Relaxed structures from a DFT study of these cases:
- Cu in place of one Ru atom 1.3 Å below the Al-terminated RuAl(100) surface
- Cu in place of one Ru atom 4.3 Å below the Al-terminated RuAl(100) surface

They can include metastable forms, forms that only their symmetry keeps from distorting, and reference structures, such as a clean host or a free molecule. Many lattices were held, and may come from another functional. Learned potentials proposed many of the starting structures, and made any amorphous part.

A slab (40 Al, 1 Cu and 31 Ru atoms), relaxed in rev-vdW-DF2 with the first 24 atoms held:
72
Lattice="8.4615 0 0 0 8.4615 0 0 0 25.5" pbc="T T F"
Al 0 0 5.5
Al 4.231 0 5.5
Al 2.115 2.115 5.5
Al 6.346 2.115 5.5
Al 0 4.231 5.5
Al 4.231 4.231 5.5
Al 2.115 6.346 5.5
Al 6.346 6.346 5.5
Ru 2.115 0 6.996
Ru 6.346 0 6.996
Ru 0 2.115 6.996
Ru 4.231 2.115 6.996
Ru 2.115 4.231 6.996
Ru 6.346 4.231 6.996
Ru 0 6.346 6.996
Ru 4.231 6.346 6.996
Al 0 0 8.492
Al 4.231 0 8.492
Al 2.115 2.115 8.492
Al 6.346 2.115 8.492
Al 0 4.231 8.492
Al 4.231 4.231 8.492
Al 2.115 6.346 8.492
Al 6.346 6.346 8.492
Ru 2.115 0 9.983
Ru 6.346 0 9.985
Ru -0.001 2.116 9.986
Ru 4.231 2.116 9.986
Ru 2.115 4.231 9.985
Ru 6.346 4.231 9.984
Ru 0 6.346 9.987
Ru 4.231 6.346 9.987
Al 0.005 0.001 11.469
Al 4.225 0.001 11.469
Al 2.115 2.111 11.469
Al 6.346 2.128 11.477
Al 4.243 4.231 11.477
Al 8.449 4.231 11.477
Al 6.346 6.335 11.477
Al 2.115 6.352 11.469
Ru 6.346 0.001 12.934
Ru 2.115 4.232 12.934
Ru 2.115 0.002 13
Ru 0.005 2.112 12.982
Ru 4.225 2.112 12.982
Ru 6.346 4.232 12.995
Ru 0.005 6.352 12.982
Ru 4.226 6.352 12.982
Al 4.291 0.001 14.403
Al 8.4 0.001 14.403
Al 6.346 2.106 14.439
Al 2.115 2.178 14.403
Al 0.011 4.232 14.438
Al 4.219 4.232 14.438
Al 2.115 6.286 14.402
Al 6.346 6.359 14.438
Cu 2.115 0.002 15.842
Ru 6.346 0.001 16.009
Ru 0.051 2.065 16.044
Ru 4.179 2.065 16.044
Ru 2.115 4.232 16.009
Ru 6.346 4.232 16.036
Ru 0.051 6.399 16.042
Ru 4.179 6.399 16.043
Al 4.249 0.001 17.324
Al 8.442 0.001 17.324
Al 2.115 2.136 17.325
Al 6.345 2.105 17.26
Al 0.011 4.232 17.26
Al 4.218 4.232 17.26
Al 2.115 6.329 17.323
Al 6.346 6.359 17.26

A slab (40 Al, 1 Cu and 31 Ru atoms), relaxed in rev-vdW-DF2 with the first 24 atoms held:
72
Lattice="8.4615 0 0 0 8.4615 0 0 0 25.5" pbc="T T F"
Al 0 0 5.5
Al 4.231 0 5.5
Al 2.115 2.115 5.5
Al 6.346 2.115 5.5
Al 0 4.231 5.5
Al 4.231 4.231 5.5
Al 2.115 6.346 5.5
Al 6.346 6.346 5.5
Ru 2.115 0 6.996
Ru 6.346 0 6.996
Ru 0 2.115 6.996
Ru 4.231 2.115 6.996
Ru 2.115 4.231 6.996
Ru 6.346 4.231 6.996
Ru 0 6.346 6.996
Ru 4.231 6.346 6.996
Al 0 0 8.492
Al 4.231 0 8.492
Al 2.115 2.115 8.492
Al 6.346 2.115 8.492
Al 0 4.231 8.492
Al 4.231 4.231 8.492
Al 2.115 6.346 8.492
Al 6.346 6.346 8.492
Ru 2.115 -0.001 9.991
Ru 6.347 -0.001 9.991
Ru 0 2.116 9.97
Ru 4.231 2.115 9.986
Ru 2.115 4.231 9.991
Ru 6.347 4.231 9.991
Ru 0 6.346 10.035
Ru 4.231 6.347 9.971
Al 0 0.046 11.451
Al 4.231 0.004 11.486
Al 2.12 2.115 11.486
Al 6.342 2.115 11.486
Al 0 4.185 11.451
Al 4.231 4.227 11.486
Al 2.162 6.346 11.452
Al 6.301 6.346 11.451
Ru 0 2.115 12.971
Ru 4.231 2.115 12.978
Ru 2.082 4.264 12.977
Ru 6.381 4.265 12.977
Cu 0 6.346 12.964
Ru 4.231 6.346 12.971
Ru 2.082 8.427 12.977
Ru 6.38 8.427 12.977
Al 4.231 0.002 14.451
Al 0 0.052 14.476
Al 2.118 2.115 14.451
Al 6.344 2.115 14.451
Al 0.001 4.178 14.476
Al 4.231 4.228 14.451
Al 2.168 6.345 14.476
Al 6.295 6.346 14.476
Ru 0.001 6.345 15.913
Ru 0.001 2.114 16.042
Ru 4.232 2.115 16.022
Ru 2.112 4.234 16.02
Ru 6.351 4.234 16.02
Ru 4.232 6.345 16.042
Ru 2.112 8.457 16.02
Ru 6.351 8.457 16.02
Al 4.232 0.002 17.278
Al 2.119 2.115 17.278
Al 6.345 2.115 17.278
Al 4.231 4.228 17.278
Al 0.001 4.253 17.269
Al 2.093 6.345 17.269
Al 6.37 6.345 17.269
Al 0.001 8.437 17.269
